Relaxed point defects in RbBaN9Hf6 (C2)

Each is one defect in a periodic cell, named by the atoms that it adds and removes. Nearby atoms may have rearranged, and its site needn't be the most stable one. Unless it was free, the lattice is the bulk crystal's, which may come from another functional.

One interstitial He atom (Ba3HeHf18N27Rb3), relaxed in r2SCAN with the lattice free:
52
Lattice="0.0563 0.0077 -9.2553 0.0011 9.7302 -0.0081 8.5158 -14.5866 -9.2651" pbc="T T T"
N 7.589 -9.726 -16.258
N 7.582 -6.509 -16.298
N 7.555 -3.246 -16.304
Hf 6.622 -8.107 -15.332
Hf 6.632 -4.864 -15.308
Hf 6.642 -1.612 -15.322
N 8.522 -11.36 -13.907
N 8.521 -8.093 -13.911
N 5.706 -6.485 -13.892
N 8.524 -4.86 -13.911
N 5.708 -3.247 -13.903
N 5.701 0.004 -13.917
Hf 7.602 -12.97 -12.481
Hf 7.575 -9.739 -12.508
Hf 7.596 -6.497 -12.485
Hf 4.761 -1.6 -12.508
Hf 4.775 1.612 -12.465
Hf 4.771 -4.853 -12.445
N 6.681 -8.113 -11.518
N 6.647 -4.836 -11.498
N 3.86 -3.214 -11.52
N 6.643 -1.627 -11.543
N 3.805 0.015 -11.518
N 3.816 3.223 -11.52
Ba 8.471 -8.769 -9.283
Rb 5.671 -6.509 -9.26
Rb 8.493 -4.933 -9.285
He 2.885 -4.816 -9.27
Ba 5.857 -2.843 -9.281
Rb 2.842 -1.683 -9.287
Ba 2.7 1.968 -9.273
N 1.884 0.017 -7.055
N 4.725 -4.859 -7.021
N 4.715 -1.653 -7.037
N 4.671 1.641 -7.041
N 1.892 3.223 -7.013
N 1.85 6.47 -7.031
Hf 3.756 -3.261 -6.084
Hf 3.761 0.003 -6.108
Hf 0.93 1.616 -6.065
Hf 0.934 8.088 -6.073
Hf 3.77 3.257 -6.046
Hf 0.957 4.844 -6.047
N 2.826 -1.624 -4.655
N 2.825 1.607 -4.649
N 2.83 4.86 -4.644
Hf 1.907 -3.25 -3.217
Hf 1.898 -0.008 -3.243
Hf 1.89 3.246 -3.228
N 0.94 4.867 -2.297
N 0.949 8.081 -2.262
N 0.976 1.612 -2.247
